Relaxed surfaces of Ta5Mo11 (P4/mmm)

Miller indices refer to the conventional cell with roughly a = 3.2 Å, c = 25.5 Å. A slab's termination, or an adsorbate's site, needn't be the most stable one. Unless it was free, the lattice is the bulk crystal's, which may come from another functional.

A (110) slab (44 Mo and 20 Ta atoms), relaxed in r2SCAN:
64
Lattice="4.5048 0 0 0 25.6599 0 0 0 21.6572" pbc="T T F"
Ta 0 0 7.495
Mo 2.252 1.649 7.534
Mo 0 3.165 7.532
Ta 2.252 4.81 7.501
Mo 0 6.477 7.533
Mo 2.252 7.972 7.529
Ta 0 9.65 7.508
Mo 2.252 11.27 7.528
Mo 2.252 14.39 7.528
Ta 0 16.01 7.508
Mo 2.252 17.688 7.529
Mo 0 19.183 7.533
Ta 2.252 20.85 7.501
Mo 0 22.494 7.532
Mo 2.252 24.011 7.534
Mo 0 12.83 7.599
Ta 2.252 0 9.692
Mo 0 1.638 9.695
Mo 2.252 3.178 9.696
Ta 0 4.815 9.692
Mo 2.252 6.457 9.695
Mo 0 7.991 9.695
Ta 2.252 9.64 9.693
Mo 0 11.26 9.704
Mo 2.252 12.83 9.7
Mo 0 14.399 9.704
Ta 2.252 16.02 9.693
Mo 0 17.669 9.695
Mo 2.252 19.203 9.695
Ta 0 20.845 9.692
Mo 2.252 22.482 9.696
Mo 0 24.022 9.695
Ta 0 0 11.965
Mo 2.252 1.638 11.962
Mo 0 3.178 11.961
Ta 2.252 4.815 11.965
Mo 0 6.457 11.962
Mo 2.252 7.991 11.962
Ta 0 9.64 11.965
Mo 2.252 11.26 11.953
Mo 0 12.83 11.957
Mo 2.252 14.399 11.953
Ta 0 16.02 11.965
Mo 2.252 17.669 11.962
Mo 0 19.203 11.962
Ta 2.252 20.845 11.965
Mo 0 22.482 11.961
Mo 2.252 24.022 11.962
Mo 0 1.649 14.123
Mo 2.252 3.165 14.125
Mo 2.252 6.477 14.124
Mo 0 7.972 14.128
Ta 2.252 9.65 14.149
Mo 0 11.27 14.129
Mo 2.252 12.83 14.058
Mo 0 14.39 14.129
Ta 2.252 16.01 14.149
Mo 0 17.688 14.128
Mo 2.252 19.183 14.124
Mo 2.252 22.494 14.125
Mo 0 24.011 14.123
Ta 2.252 0 14.162
Ta 0 4.81 14.156
Ta 0 20.85 14.156

A (110) slab with H added as an adsorbate (1 H, 88 Mo and 40 Ta atoms), relaxed in r2SCAN with the first 64 atoms held:
129
Lattice="9.0096 0 0 0 25.6599 0 0 0 21.6572" pbc="T T F"
Ta 0 0 6.245
Ta 4.505 0 6.245
Mo 2.252 1.649 6.284
Mo 6.757 1.649 6.284
Mo 0 3.165 6.282
Mo 4.505 3.165 6.282
Ta 2.252 4.81 6.251
Ta 6.757 4.81 6.251
Mo 0 6.477 6.283
Mo 4.505 6.477 6.283
Mo 2.252 7.972 6.279
Mo 6.757 7.972 6.279
Ta 0 9.65 6.258
Ta 4.505 9.65 6.258
Mo 2.252 11.27 6.278
Mo 6.757 11.27 6.278
Mo 0 12.83 6.349
Mo 4.505 12.83 6.349
Mo 2.252 14.39 6.278
Mo 6.757 14.39 6.278
Ta 0 16.01 6.258
Ta 4.505 16.01 6.258
Mo 2.252 17.688 6.279
Mo 6.757 17.688 6.279
Mo 0 19.183 6.283
Mo 4.505 19.183 6.283
Ta 2.252 20.85 6.251
Ta 6.757 20.85 6.251
Mo 0 22.494 6.282
Mo 4.505 22.494 6.282
Mo 2.252 24.011 6.284
Mo 6.757 24.011 6.284
Ta 2.252 0 8.442
Ta 6.757 0 8.442
Mo 0 1.638 8.445
Mo 4.505 1.638 8.445
Mo 2.252 3.178 8.446
Mo 6.757 3.178 8.446
Ta 0 4.815 8.442
Ta 4.505 4.815 8.442
Mo 2.252 6.457 8.445
Mo 6.757 6.457 8.445
Mo 0 7.991 8.445
Mo 4.505 7.991 8.445
Ta 2.252 9.64 8.443
Ta 6.757 9.64 8.443
Ta 2.252 16.02 8.443
Ta 6.757 16.02 8.443
Mo 0 17.669 8.445
Mo 4.505 17.669 8.445
Mo 2.252 19.203 8.445
Mo 6.757 19.203 8.445
Ta 0 20.845 8.442
Ta 4.505 20.845 8.442
Mo 2.252 22.482 8.446
Mo 6.757 22.482 8.446
Mo 0 24.022 8.445
Mo 4.505 24.022 8.445
Mo 0 11.26 8.454
Mo 4.505 11.26 8.454
Mo 2.252 12.83 8.45
Mo 6.757 12.83 8.45
Mo 0 14.399 8.454
Mo 4.505 14.399 8.454
Ta 0 0 10.716
Ta 4.504 0 10.716
Mo 2.251 1.639 10.714
Mo 6.756 1.639 10.714
Mo 0 3.177 10.713
Mo 4.503 3.176 10.714
Ta 2.253 4.815 10.715
Ta 6.757 4.813 10.714
Mo 0.001 6.458 10.713
Mo 4.506 6.454 10.713
Mo 2.257 7.989 10.713
Mo 6.757 7.991 10.714
Ta -0.001 9.644 10.722
Ta 4.506 9.636 10.72
Mo 2.256 11.263 10.715
Mo 6.752 11.262 10.699
Mo 4.511 12.831 10.71
Mo 9.007 12.828 10.717
Mo 2.261 14.401 10.703
Mo 6.755 14.398 10.703
Ta 4.505 16.022 10.715
Ta 9.009 16.02 10.715
Mo 2.253 17.668 10.714
Mo 6.756 17.669 10.713
Mo 0 19.202 10.715
Mo 4.505 19.204 10.715
Ta 2.253 20.845 10.714
Ta 6.757 20.846 10.715
Mo 0 22.483 10.714
Mo 4.505 22.484 10.714
Mo 2.252 24.021 10.714
Mo 6.758 24.021 10.714
Mo 2.285 12.834 12.835
Mo 6.768 12.834 12.818
Ta 2.25 -0.001 12.924
Ta 6.756 -0.002 12.923
Mo 0.001 1.645 12.872
Mo 4.502 1.641 12.873
Mo 2.247 3.162 12.879
Mo 6.755 3.161 12.877
Ta 0.001 4.81 12.912
Ta 4.503 4.799 12.915
Mo 2.26 6.486 12.871
Mo 6.761 6.466 12.876
Mo 4.509 7.962 12.883
Mo 9.002 7.969 12.877
Ta 2.263 9.645 12.931
Ta 6.759 9.639 12.912
Mo 4.548 11.269 12.882
Mo 8.989 11.264 12.891
Mo 4.499 14.393 12.885
Mo 8.99 14.389 12.873
Ta 2.258 16.004 12.899
Ta 6.758 16.021 12.906
Mo 4.503 17.693 12.879
Mo 9.006 17.689 12.878
Mo 2.253 19.189 12.877
Mo 6.757 19.19 12.874
Ta 0.002 20.853 12.915
Ta 4.503 20.856 12.918
Mo 2.252 22.496 12.877
Mo 6.759 22.493 12.878
Mo 0 24.016 12.874
Mo 4.506 24.015 12.874
H 1.574 11.275 13.962

A (110) slab with H added as an adsorbate (1 H, 88 Mo and 40 Ta atoms), relaxed in r2SCAN with the first 64 atoms held:
129
Lattice="9.0096 0 0 0 25.6599 0 0 0 21.6572" pbc="T T F"
Ta 0 0 6.245
Ta 4.505 0 6.245
Mo 2.252 1.649 6.284
Mo 6.757 1.649 6.284
Mo 0 3.165 6.282
Mo 4.505 3.165 6.282
Ta 2.252 4.81 6.251
Ta 6.757 4.81 6.251
Mo 0 6.477 6.283
Mo 4.505 6.477 6.283
Mo 2.252 7.972 6.279
Mo 6.757 7.972 6.279
Ta 0 9.65 6.258
Ta 4.505 9.65 6.258
Mo 2.252 11.27 6.278
Mo 6.757 11.27 6.278
Mo 0 12.83 6.349
Mo 4.505 12.83 6.349
Mo 2.252 14.39 6.278
Mo 6.757 14.39 6.278
Ta 0 16.01 6.258
Ta 4.505 16.01 6.258
Mo 2.252 17.688 6.279
Mo 6.757 17.688 6.279
Mo 0 19.183 6.283
Mo 4.505 19.183 6.283
Ta 2.252 20.85 6.251
Ta 6.757 20.85 6.251
Mo 0 22.494 6.282
Mo 4.505 22.494 6.282
Mo 2.252 24.011 6.284
Mo 6.757 24.011 6.284
Ta 2.252 0 8.442
Ta 6.757 0 8.442
Mo 0 1.638 8.445
Mo 4.505 1.638 8.445
Mo 2.252 3.178 8.446
Mo 6.757 3.178 8.446
Ta 0 4.815 8.442
Ta 4.505 4.815 8.442
Mo 2.252 6.457 8.445
Mo 6.757 6.457 8.445
Mo 0 7.991 8.445
Mo 4.505 7.991 8.445
Ta 2.252 9.64 8.443
Ta 6.757 9.64 8.443
Ta 2.252 16.02 8.443
Ta 6.757 16.02 8.443
Mo 0 17.669 8.445
Mo 4.505 17.669 8.445
Mo 2.252 19.203 8.445
Mo 6.757 19.203 8.445
Ta 0 20.845 8.442
Ta 4.505 20.845 8.442
Mo 2.252 22.482 8.446
Mo 6.757 22.482 8.446
Mo 0 24.022 8.445
Mo 4.505 24.022 8.445
Mo 0 11.26 8.454
Mo 4.505 11.26 8.454
Mo 2.252 12.83 8.45
Mo 6.757 12.83 8.45
Mo 0 14.399 8.454
Mo 4.505 14.399 8.454
Ta 4.512 0 10.721
Ta 9.005 0 10.715
Mo 2.253 1.637 10.721
Mo 6.759 1.641 10.716
Mo 4.51 3.178 10.709
Mo 9.007 3.178 10.713
Ta 2.252 4.813 10.714
Ta 6.756 4.817 10.713
Mo 0 6.458 10.714
Mo 4.504 6.456 10.714
Mo 2.253 7.991 10.714
Mo 6.756 7.993 10.714
Ta 0 9.639 10.717
Ta 4.505 9.639 10.716
Mo 2.253 11.261 10.705
Mo 6.757 11.261 10.705
Mo 0 12.83 10.712
Mo 4.505 12.83 10.711
Mo 2.253 14.399 10.705
Mo 6.757 14.399 10.705
Ta 0 16.02 10.717
Ta 4.505 16.021 10.716
Mo 2.253 17.669 10.714
Mo 6.756 17.667 10.714
Mo 0 19.202 10.714
Mo 4.504 19.204 10.714
Ta 2.252 20.847 10.714
Ta 6.756 20.843 10.713
Mo 4.51 22.481 10.709
Mo 9.007 22.482 10.713
Mo 2.253 24.022 10.721
Mo 6.759 24.019 10.716
Mo 2.253 12.83 12.814
Mo 6.756 12.83 12.816
Ta 2.229 0 12.926
Ta 6.796 0 12.927
Mo 4.533 1.637 12.896
Mo 0.001 1.655 12.874
Mo 2.237 3.163 12.875
Mo 6.752 3.171 12.883
Ta 0.002 4.819 12.914
Ta 4.507 4.789 12.912
Mo 2.253 6.473 12.875
Mo 6.755 6.476 12.875
Mo 0 7.972 12.88
Mo 4.503 7.967 12.881
Ta 2.255 9.648 12.906
Ta 6.756 9.648 12.907
Mo -0.001 11.271 12.879
Mo 4.505 11.27 12.88
Mo -0.001 14.389 12.879
Mo 4.505 14.39 12.88
Ta 2.255 16.012 12.906
Ta 6.756 16.012 12.907
Mo 0 17.688 12.88
Mo 4.503 17.693 12.881
Mo 2.253 19.187 12.875
Mo 6.755 19.184 12.875
Ta 0.002 20.841 12.914
Ta 4.507 20.871 12.912
Mo 2.237 22.497 12.875
Mo 6.752 22.489 12.883
Mo 0.001 24.005 12.874
Mo 4.533 24.023 12.896
H 3.982 0 13.908

A (110) slab with H added as an adsorbate (1 H, 88 Mo and 40 Ta atoms), relaxed in r2SCAN with the first 64 atoms held:
129
Lattice="9.0096 0 0 0 25.6599 0 0 0 21.6572" pbc="T T F"
Ta 0 0 6.245
Ta 4.505 0 6.245
Mo 2.252 1.649 6.284
Mo 6.757 1.649 6.284
Mo 0 3.165 6.282
Mo 4.505 3.165 6.282
Ta 2.252 4.81 6.251
Ta 6.757 4.81 6.251
Mo 0 6.477 6.283
Mo 4.505 6.477 6.283
Mo 2.252 7.972 6.279
Mo 6.757 7.972 6.279
Ta 0 9.65 6.258
Ta 4.505 9.65 6.258
Mo 2.252 11.27 6.278
Mo 6.757 11.27 6.278
Mo 0 12.83 6.349
Mo 4.505 12.83 6.349
Mo 2.252 14.39 6.278
Mo 6.757 14.39 6.278
Ta 0 16.01 6.258
Ta 4.505 16.01 6.258
Mo 2.252 17.688 6.279
Mo 6.757 17.688 6.279
Mo 0 19.183 6.283
Mo 4.505 19.183 6.283
Ta 2.252 20.85 6.251
Ta 6.757 20.85 6.251
Mo 0 22.494 6.282
Mo 4.505 22.494 6.282
Mo 2.252 24.011 6.284
Mo 6.757 24.011 6.284
Ta 2.252 0 8.442
Ta 6.757 0 8.442
Mo 0 1.638 8.445
Mo 4.505 1.638 8.445
Mo 2.252 3.178 8.446
Mo 6.757 3.178 8.446
Ta 0 4.815 8.442
Ta 4.505 4.815 8.442
Mo 2.252 6.457 8.445
Mo 6.757 6.457 8.445
Mo 0 7.991 8.445
Mo 4.505 7.991 8.445
Ta 2.252 9.64 8.443
Ta 6.757 9.64 8.443
Ta 2.252 16.02 8.443
Ta 6.757 16.02 8.443
Mo 0 17.669 8.445
Mo 4.505 17.669 8.445
Mo 2.252 19.203 8.445
Mo 6.757 19.203 8.445
Ta 0 20.845 8.442
Ta 4.505 20.845 8.442
Mo 2.252 22.482 8.446
Mo 6.757 22.482 8.446
Mo 0 24.022 8.445
Mo 4.505 24.022 8.445
Mo 0 11.26 8.454
Mo 4.505 11.26 8.454
Mo 2.252 12.83 8.45
Mo 6.757 12.83 8.45
Mo 0 14.399 8.454
Mo 4.505 14.399 8.454
Ta 0 0 10.715
Ta 4.505 0 10.724
Mo 2.251 1.637 10.722
Mo 6.758 1.637 10.722
Mo 0 3.184 10.7
Mo 4.505 3.174 10.716
Ta 2.253 4.815 10.713
Ta 6.757 4.815 10.713
Mo 0 6.458 10.713
Mo 4.505 6.457 10.714
Mo 2.252 7.992 10.714
Mo 6.758 7.992 10.714
Ta 0 9.639 10.717
Ta 4.505 9.639 10.717
Mo 2.252 11.261 10.705
Mo 6.758 11.261 10.705
Mo 0 12.83 10.711
Mo 4.505 12.83 10.712
Mo 2.252 14.399 10.705
Mo 6.758 14.399 10.705
Ta 0 16.021 10.717
Ta 4.505 16.021 10.717
Mo 2.252 17.668 10.714
Mo 6.758 17.668 10.714
Mo 0 19.202 10.713
Mo 4.505 19.203 10.714
Ta 2.253 20.845 10.713
Ta 6.757 20.845 10.713
Mo 0 22.476 10.701
Mo 4.505 22.486 10.716
Mo 2.251 24.022 10.722
Mo 6.758 24.022 10.722
Mo 2.253 12.83 12.815
Mo 6.756 12.83 12.815
Ta 2.253 0 12.94
Ta 6.757 0 12.94
Mo 4.505 1.645 12.873
Mo 0 1.663 12.887
Mo 2.254 3.17 12.88
Mo 6.756 3.17 12.88
Ta 0 4.799 12.909
Ta 4.505 4.81 12.915
Mo 2.252 6.476 12.875
Mo 6.758 6.476 12.875
Mo 0 7.969 12.881
Mo 4.505 7.97 12.881
Ta 2.252 9.649 12.906
Ta 6.757 9.649 12.906
Mo 0 11.271 12.88
Mo 4.505 11.271 12.879
Mo 0 14.389 12.88
Mo 4.505 14.389 12.879
Ta 2.252 16.011 12.906
Ta 6.757 16.011 12.906
Mo 0 17.69 12.881
Mo 4.505 17.69 12.88
Mo 2.252 19.184 12.875
Mo 6.758 19.184 12.875
Ta 4.505 20.85 12.915
Ta 0 20.861 12.909
Mo 2.254 22.49 12.881
Mo 6.756 22.49 12.881
Mo 0 23.997 12.886
Mo 4.505 24.015 12.874
H 0 0.002 13.897

A (110) slab (88 Mo and 40 Ta atoms), relaxed in HSE06+D4 with the first 64 atoms held:
128
Lattice="9.0096 0 0 0 25.6599 0 0 0 21.6572" pbc="T T F"
Ta 0 0 6.245
Ta 4.505 0 6.245
Mo 2.252 1.649 6.284
Mo 6.757 1.649 6.284
Mo 0 3.165 6.282
Mo 4.505 3.165 6.282
Ta 2.252 4.81 6.251
Ta 6.757 4.81 6.251
Mo 0 6.477 6.283
Mo 4.505 6.477 6.283
Mo 2.252 7.972 6.279
Mo 6.757 7.972 6.279
Ta 0 9.65 6.258
Ta 4.505 9.65 6.258
Mo 2.252 11.27 6.278
Mo 6.757 11.27 6.278
Mo 0 12.83 6.349
Mo 4.505 12.83 6.349
Mo 2.252 14.39 6.278
Mo 6.757 14.39 6.278
Ta 0 16.01 6.258
Ta 4.505 16.01 6.258
Mo 2.252 17.688 6.279
Mo 6.757 17.688 6.279
Mo 0 19.183 6.283
Mo 4.505 19.183 6.283
Ta 2.252 20.85 6.251
Ta 6.757 20.85 6.251
Mo 0 22.494 6.282
Mo 4.505 22.494 6.282
Mo 2.252 24.011 6.284
Mo 6.757 24.011 6.284
Ta 2.252 0 8.442
Ta 6.757 0 8.442
Mo 0 1.638 8.445
Mo 4.505 1.638 8.445
Mo 2.252 3.178 8.446
Mo 6.757 3.178 8.446
Ta 0 4.815 8.442
Ta 4.505 4.815 8.442
Mo 2.252 6.457 8.445
Mo 6.757 6.457 8.445
Mo 0 7.991 8.445
Mo 4.505 7.991 8.445
Ta 2.252 9.64 8.443
Ta 6.757 9.64 8.443
Ta 2.252 16.02 8.443
Ta 6.757 16.02 8.443
Mo 0 17.669 8.445
Mo 4.505 17.669 8.445
Mo 2.252 19.203 8.445
Mo 6.757 19.203 8.445
Ta 0 20.845 8.442
Ta 4.505 20.845 8.442
Mo 2.252 22.482 8.446
Mo 6.757 22.482 8.446
Mo 0 24.022 8.445
Mo 4.505 24.022 8.445
Mo 0 11.26 8.454
Mo 4.505 11.26 8.454
Mo 2.252 12.83 8.45
Mo 6.757 12.83 8.45
Mo 0 14.399 8.454
Mo 4.505 14.399 8.454
Ta 0 0 10.686
Ta 4.505 0 10.686
Mo 2.252 1.65 10.68
Mo 6.757 1.65 10.68
Mo 0 3.167 10.679
Mo 4.505 3.167 10.679
Ta 2.252 4.815 10.682
Ta 6.757 4.815 10.682
Mo 0 6.47 10.681
Mo 4.505 6.47 10.681
Mo 2.252 7.983 10.683
Mo 6.757 7.983 10.683
Ta 0 9.642 10.686
Ta 4.505 9.642 10.686
Mo 2.252 11.271 10.669
Mo 6.757 11.271 10.669
Mo 0 12.83 10.676
Mo 4.505 12.83 10.676
Mo 2.252 14.389 10.669
Mo 6.757 14.389 10.669
Ta 0 16.018 10.686
Ta 4.505 16.018 10.686
Mo 2.252 17.677 10.683
Mo 6.757 17.677 10.683
Mo 0 19.19 10.681
Mo 4.505 19.19 10.681
Ta 2.252 20.845 10.682
Ta 6.757 20.845 10.682
Mo 0 22.493 10.679
Mo 4.505 22.493 10.679
Mo 2.252 24.009 10.68
Mo 6.757 24.009 10.68
Mo 2.252 12.83 12.738
Mo 6.757 12.83 12.738
Ta 2.252 0 12.848
Ta 6.757 0 12.848
Mo 0 1.653 12.813
Mo 4.505 1.653 12.813
Mo 2.252 3.16 12.815
Mo 6.757 3.16 12.815
Ta 0 4.808 12.837
Ta 4.505 4.808 12.837
Mo 2.252 6.487 12.814
Mo 6.757 6.487 12.814
Mo 0 7.958 12.818
Mo 4.505 7.958 12.818
Ta 2.252 9.659 12.833
Ta 6.757 9.659 12.833
Mo 0 11.28 12.816
Mo 4.505 11.28 12.816
Mo 0 14.38 12.816
Mo 4.505 14.38 12.816
Ta 2.252 16.001 12.833
Ta 6.757 16.001 12.833
Mo 0 17.702 12.818
Mo 4.505 17.702 12.818
Mo 2.252 19.172 12.814
Mo 6.757 19.172 12.814
Ta 0 20.852 12.837
Ta 4.505 20.852 12.837
Mo 2.252 22.5 12.815
Mo 6.757 22.5 12.815
Mo 0 24.007 12.813
Mo 4.505 24.007 12.813

A (110) slab with H added as an adsorbate (1 H, 88 Mo and 40 Ta atoms), relaxed in HSE06+D4 with the first 64 atoms held:
129
Lattice="9.0096 0 0 0 25.6599 0 0 0 21.6572" pbc="T T F"
Ta 0 0 6.245
Ta 4.505 0 6.245
Mo 2.252 1.649 6.284
Mo 6.757 1.649 6.284
Mo 0 3.165 6.282
Mo 4.505 3.165 6.282
Ta 2.252 4.81 6.251
Ta 6.757 4.81 6.251
Mo 0 6.477 6.283
Mo 4.505 6.477 6.283
Mo 2.252 7.972 6.279
Mo 6.757 7.972 6.279
Ta 0 9.65 6.258
Ta 4.505 9.65 6.258
Mo 2.252 11.27 6.278
Mo 6.757 11.27 6.278
Mo 0 12.83 6.349
Mo 4.505 12.83 6.349
Mo 2.252 14.39 6.278
Mo 6.757 14.39 6.278
Ta 0 16.01 6.258
Ta 4.505 16.01 6.258
Mo 2.252 17.688 6.279
Mo 6.757 17.688 6.279
Mo 0 19.183 6.283
Mo 4.505 19.183 6.283
Ta 2.252 20.85 6.251
Ta 6.757 20.85 6.251
Mo 0 22.494 6.282
Mo 4.505 22.494 6.282
Mo 2.252 24.011 6.284
Mo 6.757 24.011 6.284
Ta 2.252 0 8.442
Ta 6.757 0 8.442
Mo 0 1.638 8.445
Mo 4.505 1.638 8.445
Mo 2.252 3.178 8.446
Mo 6.757 3.178 8.446
Ta 0 4.815 8.442
Ta 4.505 4.815 8.442
Mo 2.252 6.457 8.445
Mo 6.757 6.457 8.445
Mo 0 7.991 8.445
Mo 4.505 7.991 8.445
Ta 2.252 9.64 8.443
Ta 6.757 9.64 8.443
Ta 2.252 16.02 8.443
Ta 6.757 16.02 8.443
Mo 0 17.669 8.445
Mo 4.505 17.669 8.445
Mo 2.252 19.203 8.445
Mo 6.757 19.203 8.445
Ta 0 20.845 8.442
Ta 4.505 20.845 8.442
Mo 2.252 22.482 8.446
Mo 6.757 22.482 8.446
Mo 0 24.022 8.445
Mo 4.505 24.022 8.445
Mo 0 11.26 8.454
Mo 4.505 11.26 8.454
Mo 2.252 12.83 8.45
Mo 6.757 12.83 8.45
Mo 0 14.399 8.454
Mo 4.505 14.399 8.454
Ta 0 0 10.686
Ta 4.503 0 10.686
Mo 2.25 1.649 10.679
Mo 6.756 1.649 10.68
Mo 0 3.168 10.678
Mo 4.502 3.166 10.679
Ta 2.253 4.815 10.682
Ta 6.757 4.813 10.682
Mo 0.001 6.471 10.68
Mo 4.506 6.466 10.679
Mo 2.257 7.982 10.681
Mo 6.757 7.983 10.682
Ta 0 9.648 10.691
Ta 4.508 9.64 10.689
Mo 2.258 11.273 10.677
Mo 6.753 11.274 10.663
Mo 4.513 12.83 10.675
Mo 9.007 12.829 10.68
Mo 2.262 14.39 10.668
Mo 6.755 14.389 10.668
Ta 4.505 16.018 10.684
Ta 9.008 16.016 10.686
Mo 2.253 17.675 10.682
Mo 6.756 17.678 10.68
Mo 0.001 19.189 10.681
Mo 4.505 19.191 10.68
Ta 2.253 20.844 10.682
Ta 6.757 20.846 10.682
Mo 0.001 22.493 10.68
Mo 4.504 22.493 10.68
Mo 2.252 24.01 10.679
Mo 6.757 24.01 10.68
Mo 6.769 12.836 12.743
Ta 2.25 -0.001 12.849
Mo 0.003 1.653 12.808
Mo 4.501 1.65 12.81
Mo 2.244 3.156 12.819
Mo 6.753 3.155 12.814
Ta 0.002 4.813 12.834
Ta 4.502 4.798 12.836
Mo 2.262 6.501 12.807
Mo 6.763 6.478 12.812
Mo 4.509 7.952 12.819
Mo 9.001 7.961 12.814
Ta 6.758 9.653 12.838
Mo 4.549 11.278 12.818
Mo 8.997 11.273 12.822
Mo 2.286 12.837 12.752
Mo 4.5 14.381 12.824
Mo 8.986 14.377 12.807
Ta 2.263 15.988 12.827
Ta 6.759 16.011 12.833
Mo 4.503 17.706 12.814
Mo 9.005 17.699 12.815
Mo 2.253 19.176 12.812
Mo 6.758 19.178 12.81
Ta 0.004 20.855 12.836
Ta 4.501 20.856 12.841
Mo 2.252 22.502 12.816
Mo 6.758 22.499 12.815
Mo 0.002 24.01 12.811
Mo 4.505 24.006 12.812
Ta 6.754 25.656 12.848
Ta 2.266 9.661 12.857
H 1.576 11.288 13.886

A (110) slab with H added as an adsorbate (1 H, 88 Mo and 40 Ta atoms), relaxed in HSE06+D4 with the first 64 atoms held:
129
Lattice="9.0096 0 0 0 25.6599 0 0 0 21.6572" pbc="T T F"
Ta 0 0 6.245
Ta 4.505 0 6.245
Mo 2.252 1.649 6.284
Mo 6.757 1.649 6.284
Mo 0 3.165 6.282
Mo 4.505 3.165 6.282
Ta 2.252 4.81 6.251
Ta 6.757 4.81 6.251
Mo 0 6.477 6.283
Mo 4.505 6.477 6.283
Mo 2.252 7.972 6.279
Mo 6.757 7.972 6.279
Ta 0 9.65 6.258
Ta 4.505 9.65 6.258
Mo 2.252 11.27 6.278
Mo 6.757 11.27 6.278
Mo 0 12.83 6.349
Mo 4.505 12.83 6.349
Mo 2.252 14.39 6.278
Mo 6.757 14.39 6.278
Ta 0 16.01 6.258
Ta 4.505 16.01 6.258
Mo 2.252 17.688 6.279
Mo 6.757 17.688 6.279
Mo 0 19.183 6.283
Mo 4.505 19.183 6.283
Ta 2.252 20.85 6.251
Ta 6.757 20.85 6.251
Mo 0 22.494 6.282
Mo 4.505 22.494 6.282
Mo 2.252 24.011 6.284
Mo 6.757 24.011 6.284
Ta 2.252 0 8.442
Ta 6.757 0 8.442
Mo 0 1.638 8.445
Mo 4.505 1.638 8.445
Mo 2.252 3.178 8.446
Mo 6.757 3.178 8.446
Ta 0 4.815 8.442
Ta 4.505 4.815 8.442
Mo 2.252 6.457 8.445
Mo 6.757 6.457 8.445
Mo 0 7.991 8.445
Mo 4.505 7.991 8.445
Ta 2.252 9.64 8.443
Ta 6.757 9.64 8.443
Ta 2.252 16.02 8.443
Ta 6.757 16.02 8.443
Mo 0 17.669 8.445
Mo 4.505 17.669 8.445
Mo 2.252 19.203 8.445
Mo 6.757 19.203 8.445
Ta 0 20.845 8.442
Ta 4.505 20.845 8.442
Mo 2.252 22.482 8.446
Mo 6.757 22.482 8.446
Mo 0 24.022 8.445
Mo 4.505 24.022 8.445
Mo 0 11.26 8.454
Mo 4.505 11.26 8.454
Mo 2.252 12.83 8.45
Mo 6.757 12.83 8.45
Mo 0 14.399 8.454
Mo 4.505 14.399 8.454
Ta 4.512 0 10.686
Ta 9.005 0 10.684
Mo 2.252 1.649 10.688
Mo 6.759 1.652 10.682
Mo 4.511 3.168 10.674
Mo 9.008 3.169 10.678
Ta 2.253 4.812 10.682
Ta 6.756 4.817 10.681
Mo 0 6.471 10.68
Mo 4.504 6.467 10.68
Mo 2.253 7.983 10.682
Mo 6.756 7.984 10.682
Ta 0 9.643 10.687
Ta 4.505 9.642 10.685
Mo 2.254 11.271 10.669
Mo 6.757 11.271 10.669
Mo 0 12.83 10.678
Mo 4.506 12.83 10.676
Mo 2.254 14.388 10.669
Mo 6.757 14.389 10.669
Ta 0 16.017 10.687
Ta 4.505 16.018 10.685
Mo 2.253 17.677 10.682
Mo 6.756 17.676 10.682
Mo 0 19.189 10.68
Mo 4.504 19.193 10.68
Ta 2.253 20.848 10.682
Ta 6.756 20.843 10.681
Mo 4.511 22.492 10.674
Mo 9.008 22.491 10.678
Mo 2.252 24.011 10.688
Mo 6.759 24.008 10.682
Mo 2.256 12.83 12.738
Mo 6.756 12.83 12.74
Mo 4.532 1.642 12.827
Mo 0.002 1.66 12.811
Mo 2.236 3.154 12.815
Mo 6.752 3.162 12.821
Ta 0.003 4.821 12.835
Ta 4.507 4.78 12.836
Mo 2.254 6.486 12.811
Mo 6.755 6.489 12.809
Mo 0.001 7.96 12.816
Mo 4.501 7.952 12.817
Ta 2.257 9.664 12.832
Ta 6.755 9.661 12.833
Mo 0 11.281 12.815
Mo 4.506 11.278 12.816
Mo 0 14.379 12.815
Mo 4.506 14.382 12.816
Ta 2.257 15.996 12.832
Ta 6.755 15.999 12.833
Mo 0.001 17.7 12.816
Mo 4.501 17.708 12.817
Mo 2.254 19.174 12.811
Mo 6.755 19.17 12.809
Ta 0.003 20.839 12.835
Ta 4.507 20.88 12.836
Mo 2.236 22.506 12.815
Mo 6.752 22.498 12.821
Mo 0.002 24 12.811
Mo 4.532 24.018 12.827
Ta 2.224 0 12.853
Ta 6.796 0 12.854
H 3.999 0 13.799
